Relaxed crystal structures

Pd4Pt3In (C2/m), relaxed in r2SCAN:
{"group": "C2/m", "cell": {"a": 8.751, "b": 3.994, "c": 8.023, "beta": 117.48}, "sites": [["Pd", "4i", 0.2489, 0, 0.8756], ["Pd", "4i", 0.2494, 0, 0.3718], ["Pt", "2a", 0, 0, 0], ["Pt", "4i", 0.4993, 0, 0.7543], ["In", "2c", 0, 0, 0.5]]}

Pd3In7 (Im-3m), relaxed in r2SCAN:
{"group": "Im-3m", "cell": {"a": 9.502}, "sites": [["Pd", "12e", 0.3482, 0, 0], ["In", "12d", 0.25, 0, 0.5], ["In", "16f", 0.1618, 0.1618, 0.1618]]}

PdPtIn2 (Fm-3m), relaxed in r2SCAN:
{"group": "Fm-3m", "cell": {"a": 6.549}, "sites": [["Pd", "4a", 0, 0, 0], ["Pt", "4b", 0.5, 0.5, 0.5], ["In", "8c", 0.25, 0.25, 0.25]]}

PdIn (P213), relaxed in r2SCAN:
{"group": "P2_13", "cell": {"a": 5.229}, "sites": [["Pd", "4a", 0.1036, 0.1036, 0.1036], ["In", "4a", 0.4074, 0.4074, 0.4074]]}

PdIn (C2/m), relaxed in r2SCAN:
{"group": "C2/m", "cell": {"a": 13.179, "b": 4.425, "c": 7.583, "beta": 122.38}, "sites": [["Pd", "2a", 0, 0, 0], ["Pd", "4i", 0.2594, 0, 0.2695], ["Pd", "4i", 0.1065, 0, 0.4467], ["In", "2d", 0, 0.5, 0.5], ["In", "4i", 0.1499, 0, 0.8493], ["In", "4i", 0.372, 0, 0.7567]]}

PdIn (P6/mmm), relaxed in r2SCAN:
{"group": "P6/mmm", "cell": {"a": 5.601, "c": 4.485}, "sites": [["Pd", "3f", 0.5, 0, 0], ["In", "1a", 0, 0, 0], ["In", "2d", "1/3", "2/3", 0.5]]}
